Relaxed structures from a DFT study of CH3CHCH adsorbed on Sc/Si-terminated ScSi(010) (axes c < a < b)

They can include metastable forms and reference structures, such as a clean host or a free molecule. Learned potentials proposed many of the starting structures, and made any amorphous part.

A slab (C3H5Sc32Si32), relaxed in rev-vdW-DF2 with the first 32 atoms held:
72
Lattice="10.8048 0 0 -0.896 10.7675 0 0 0 25" pbc="T T F"
Sc 0.619 0.673 6
Sc 6.022 0.673 6
Sc 3.096 3.365 6
Sc 8.499 3.365 6
Sc 0.171 6.057 6
Sc 5.574 6.057 6
Sc 2.648 8.749 6
Sc 8.051 8.749 6
Si 3.321 0.673 6.562
Si 8.723 0.673 6.562
Si 0.395 3.365 6.562
Si 5.798 3.365 6.562
Si 2.873 6.057 6.562
Si 8.275 6.057 6.562
Si -0.053 8.749 6.562
Si 5.35 8.749 6.562
Si 4.559 2.019 8.182
Si 9.961 2.019 8.182
Si 1.634 4.711 8.182
Si 7.036 4.711 8.182
Si 4.111 7.403 8.182
Si 9.514 7.403 8.182
Si 1.186 10.095 8.182
Si 6.588 10.095 8.182
Sc 1.858 2.019 8.744
Sc 7.26 2.019 8.744
Sc 4.335 4.711 8.744
Sc 9.738 4.711 8.744
Sc 1.41 7.403 8.744
Sc 6.812 7.403 8.744
Sc 3.887 10.095 8.744
Sc 9.289 10.095 8.744
Sc 4.545 2.032 10.926
Sc 1.636 4.71 10.937
Sc 7.036 4.712 10.937
Sc 9.53 7.386 10.925
Sc 1.186 10.095 10.94
Sc 6.59 10.096 10.942
Sc 9.95 2.003 10.952
Sc 4.125 7.415 10.955
Si 1.841 2.016 11.504
Si 7.254 2.024 11.492
Si 4.336 4.728 11.502
Si 9.738 4.69 11.5
Si 1.428 7.404 11.502
Si 6.819 7.401 11.499
Si 3.884 10.099 11.497
Si 9.293 10.088 11.494
Si 5.972 0.72 13.074
Si 8.105 8.705 13.075
Si 0.585 0.66 13.177
Si 8.494 3.328 13.168
Si 3.085 3.376 13.16
Si 0.186 6.043 13.158
Si 5.583 6.087 13.174
Si 2.678 8.759 13.172
Sc 3.301 0.687 13.575
Sc 0.385 3.353 13.588
Sc 5.785 3.383 13.568
Sc 8.294 6.034 13.568
Sc 2.884 6.067 13.591
Sc -0.033 8.733 13.571
Sc 8.617 0.55 13.722
Sc 5.457 8.866 13.727
C 6.637 9.795 15.507
H 7.445 1.143 15.715
H 7.066 8.905 16.021
C 7.862 0.189 16.126
H 9.567 1.014 17.186
C 8.682 0.382 17.374
H 8.132 10.184 17.77
H 8.097 0.89 18.159

A slab (C3H5Sc32Si32), relaxed in rev-vdW-DF2 with the first 32 atoms held:
72
Lattice="10.8048 0 0 -0.896 10.7675 0 0 0 25" pbc="T T F"
Sc 0.619 0.673 6
Sc 6.022 0.673 6
Sc 3.096 3.365 6
Sc 8.499 3.365 6
Sc 0.171 6.057 6
Sc 5.574 6.057 6
Sc 2.648 8.749 6
Sc 8.051 8.749 6
Si 3.321 0.673 6.562
Si 8.723 0.673 6.562
Si 0.395 3.365 6.562
Si 5.798 3.365 6.562
Si 2.873 6.057 6.562
Si 8.275 6.057 6.562
Si -0.053 8.749 6.562
Si 5.35 8.749 6.562
Si 4.559 2.019 8.182
Si 9.961 2.019 8.182
Si 1.634 4.711 8.182
Si 7.036 4.711 8.182
Si 4.111 7.403 8.182
Si 9.514 7.403 8.182
Si 1.186 10.095 8.182
Si 6.588 10.095 8.182
Sc 1.858 2.019 8.744
Sc 7.26 2.019 8.744
Sc 4.335 4.711 8.744
Sc 9.738 4.711 8.744
Sc 1.41 7.403 8.744
Sc 6.812 7.403 8.744
Sc 3.887 10.095 8.744
Sc 9.289 10.095 8.744
Sc 4.552 2.018 10.947
Sc 9.969 1.991 10.946
Sc 1.638 4.715 10.936
Sc 6.994 4.697 10.932
Sc 4.151 7.399 10.95
Sc 9.491 7.43 10.908
Sc 1.19 10.148 10.941
Sc 6.604 10.071 10.953
Si 9.676 4.663 11.419
Si 1.467 7.488 11.431
Si 1.844 2.04 11.535
Si 7.264 2.004 11.492
Si 4.326 4.715 11.525
Si 6.821 7.38 11.534
Si 3.899 10.091 11.5
Si 9.306 10.1 11.531
Si 0.123 6.127 12.754
Si 3.119 3.339 13.148
Si 8.5 3.336 13.146
Si 0.625 0.709 13.213
Si 6.035 0.659 13.169
Si 5.565 6.04 13.209
Si 2.667 8.738 13.174
Si 8.063 8.73 13.189
Sc 3.336 0.661 13.591
Sc 8.73 0.664 13.598
Sc 5.806 3.349 13.588
Sc 8.377 6.016 13.611
Sc -0.035 8.695 13.593
Sc 5.353 8.736 13.603
Sc 0.441 3.626 13.717
Sc 2.727 5.981 13.656
C -0.038 6.006 14.613
H 9.962 6.494 15.25
C 1.05 5.247 15.294
H 1.882 5.858 15.75
H 0.053 3.342 15.905
C 0.615 4.224 16.33
H 1.472 3.8 16.875
H -0.109 4.633 17.062

A slab (C3H5Sc32Si32), relaxed in rev-vdW-DF2 with the first 32 atoms held:
72
Lattice="10.8048 0 0 -0.896 10.7675 0 0 0 25" pbc="T T F"
Sc 0.619 0.673 6
Sc 6.022 0.673 6
Sc 3.096 3.365 6
Sc 8.499 3.365 6
Sc 0.171 6.057 6
Sc 5.574 6.057 6
Sc 2.648 8.749 6
Sc 8.051 8.749 6
Si 3.321 0.673 6.562
Si 8.723 0.673 6.562
Si 0.395 3.365 6.562
Si 5.798 3.365 6.562
Si 2.873 6.057 6.562
Si 8.275 6.057 6.562
Si -0.053 8.749 6.562
Si 5.35 8.749 6.562
Si 4.559 2.019 8.182
Si 9.961 2.019 8.182
Si 1.634 4.711 8.182
Si 7.036 4.711 8.182
Si 4.111 7.403 8.182
Si 9.514 7.403 8.182
Si 1.186 10.095 8.182
Si 6.588 10.095 8.182
Sc 1.858 2.019 8.744
Sc 7.26 2.019 8.744
Sc 4.335 4.711 8.744
Sc 9.738 4.711 8.744
Sc 1.41 7.403 8.744
Sc 6.812 7.403 8.744
Sc 3.887 10.095 8.744
Sc 9.289 10.095 8.744
Sc 4.561 2.021 10.943
Sc 9.962 2.02 10.935
Sc 1.631 4.71 10.932
Sc 7.037 4.711 10.941
Sc 4.112 7.403 10.935
Sc 9.511 7.4 10.938
Sc 1.185 10.093 10.943
Sc 6.588 10.091 10.932
Si 1.861 2.017 11.513
Si 7.258 2.016 11.495
Si 4.333 4.708 11.494
Si 9.734 4.707 11.497
Si 1.412 7.404 11.493
Si 6.809 7.399 11.497
Si 3.885 10.097 11.513
Si 9.291 10.096 11.492
Si 0.613 0.671 13.148
Si 6.037 0.665 13.122
Si 3.088 3.38 13.123
Si 2.648 8.742 13.148
Si 8.493 3.362 13.159
Si 0.169 6.057 13.157
Si 5.572 6.051 13.159
Si 8.051 8.746 13.156
Sc 8.724 0.668 13.567
Sc 0.392 3.368 13.581
Sc 5.784 3.35 13.631
Sc 2.868 6.057 13.567
Sc 8.273 6.054 13.576
Sc -0.053 8.748 13.579
Sc 5.353 8.745 13.581
Sc 3.335 0.688 13.761
H 6.097 2.313 15.636
H 4.749 3.587 15.653
C 3.598 0.983 15.968
C 5.305 2.818 16.249
H 2.951 0.294 16.552
C 4.338 1.782 16.765
H 5.831 3.363 17.046
H 4.282 1.731 17.863

A slab (C3H5Sc32Si32), relaxed in rev-vdW-DF2 with the first 32 atoms held:
72
Lattice="10.8048 0 0 -0.896 10.7675 0 0 0 25" pbc="T T F"
Sc 0.619 0.673 6
Sc 6.022 0.673 6
Sc 3.096 3.365 6
Sc 8.499 3.365 6
Sc 0.171 6.057 6
Sc 5.574 6.057 6
Sc 2.648 8.749 6
Sc 8.051 8.749 6
Si 3.321 0.673 6.562
Si 8.723 0.673 6.562
Si 0.395 3.365 6.562
Si 5.798 3.365 6.562
Si 2.873 6.057 6.562
Si 8.275 6.057 6.562
Si -0.053 8.749 6.562
Si 5.35 8.749 6.562
Si 4.559 2.019 8.182
Si 9.961 2.019 8.182
Si 1.634 4.711 8.182
Si 7.036 4.711 8.182
Si 4.111 7.403 8.182
Si 9.514 7.403 8.182
Si 1.186 10.095 8.182
Si 6.588 10.095 8.182
Sc 1.858 2.019 8.744
Sc 7.26 2.019 8.744
Sc 4.335 4.711 8.744
Sc 9.738 4.711 8.744
Sc 1.41 7.403 8.744
Sc 6.812 7.403 8.744
Sc 3.887 10.095 8.744
Sc 9.289 10.095 8.744
Sc 4.539 2.037 10.92
Sc 1.634 4.713 10.935
Sc 7.038 4.709 10.941
Sc 9.529 7.388 10.928
Sc 1.184 10.094 10.934
Sc 6.591 10.095 10.949
Sc 9.942 2 10.96
Sc 4.127 7.419 10.956
Si 1.833 2.016 11.498
Si 7.255 2.022 11.499
Si 4.336 4.731 11.502
Si 9.736 4.688 11.506
Si 1.43 7.404 11.5
Si 6.82 7.397 11.497
Si 3.883 10.103 11.491
Si 9.293 10.088 11.493
Si 5.956 0.734 13.061
Si 8.111 8.698 13.076
Si 0.58 0.661 13.162
Si 8.488 3.32 13.187
Si 3.08 3.379 13.156
Si 0.187 6.042 13.159
Si 5.583 6.095 13.177
Si 2.684 8.761 13.171
Sc 3.29 0.689 13.563
Sc 0.385 3.352 13.587
Sc 5.777 3.387 13.571
Sc 8.292 6.033 13.574
Sc 2.884 6.071 13.591
Sc -0.024 8.734 13.562
Sc 5.473 8.888 13.723
Sc 8.561 0.524 13.777
C 6.222 10.169 15.489
H 8.915 10.397 15.608
H 5.129 10.145 15.742
H 9.605 1.236 16.394
C 9.325 0.166 16.452
C 6.943 10.713 16.498
H 7.359 0.296 17.425
H 8.922 10.546 17.36

A slab (C3H5Sc32Si32), relaxed in rev-vdW-DF2 with the first 32 atoms held:
72
Lattice="10.8048 0 0 -0.896 10.7675 0 0 0 25" pbc="T T F"
Sc 0.619 0.673 6
Sc 6.022 0.673 6
Sc 3.096 3.365 6
Sc 8.499 3.365 6
Sc 0.171 6.057 6
Sc 5.574 6.057 6
Sc 2.648 8.749 6
Sc 8.051 8.749 6
Si 3.321 0.673 6.562
Si 8.723 0.673 6.562
Si 0.395 3.365 6.562
Si 5.798 3.365 6.562
Si 2.873 6.057 6.562
Si 8.275 6.057 6.562
Si -0.053 8.749 6.562
Si 5.35 8.749 6.562
Si 4.559 2.019 8.182
Si 9.961 2.019 8.182
Si 1.634 4.711 8.182
Si 7.036 4.711 8.182
Si 4.111 7.403 8.182
Si 9.514 7.403 8.182
Si 1.186 10.095 8.182
Si 6.588 10.095 8.182
Sc 1.858 2.019 8.744
Sc 7.26 2.019 8.744
Sc 4.335 4.711 8.744
Sc 9.738 4.711 8.744
Sc 1.41 7.403 8.744
Sc 6.812 7.403 8.744
Sc 3.887 10.095 8.744
Sc 9.289 10.095 8.744
Sc 4.552 2.01 10.931
Sc 9.963 2.027 10.942
Sc 1.662 4.712 10.94
Sc 7.043 4.714 10.937
Sc 4.116 7.374 10.941
Sc 9.514 7.431 10.939
Sc 1.155 10.096 10.939
Sc 6.579 10.086 10.931
Si 1.856 2.02 11.511
Si 7.261 2.017 11.517
Si 4.36 4.689 11.529
Si 9.753 4.732 11.455
Si 1.412 7.404 11.49
Si 6.814 7.401 11.512
Si 3.868 10.075 11.453
Si 9.264 10.117 11.532
Si 5.967 0.611 13.058
Si 8.544 3.424 13.082
Si 0.178 6.064 13.144
Si 2.644 8.745 13.146
Si 0.586 0.686 13.187
Si 3.133 3.354 13.18
Si 5.591 6.023 13.185
Si 8.037 8.778 13.18
Sc 3.309 0.658 13.565
Sc 0.413 3.387 13.567
Sc 2.873 6.06 13.576
Sc 8.294 6.073 13.571
Sc 5.334 8.735 13.574
Sc -0.051 8.75 13.577
Sc 5.908 3.27 13.729
Sc 8.598 0.767 13.753
C 7.6 1.991 15.444
H 5.493 1.781 15.68
H 8.432 2.57 15.909
C 6.399 2.347 15.999
H 5.413 4.101 16.844
C 6.154 3.327 17.12
H 7.085 3.836 17.407
H 5.749 2.823 18.015
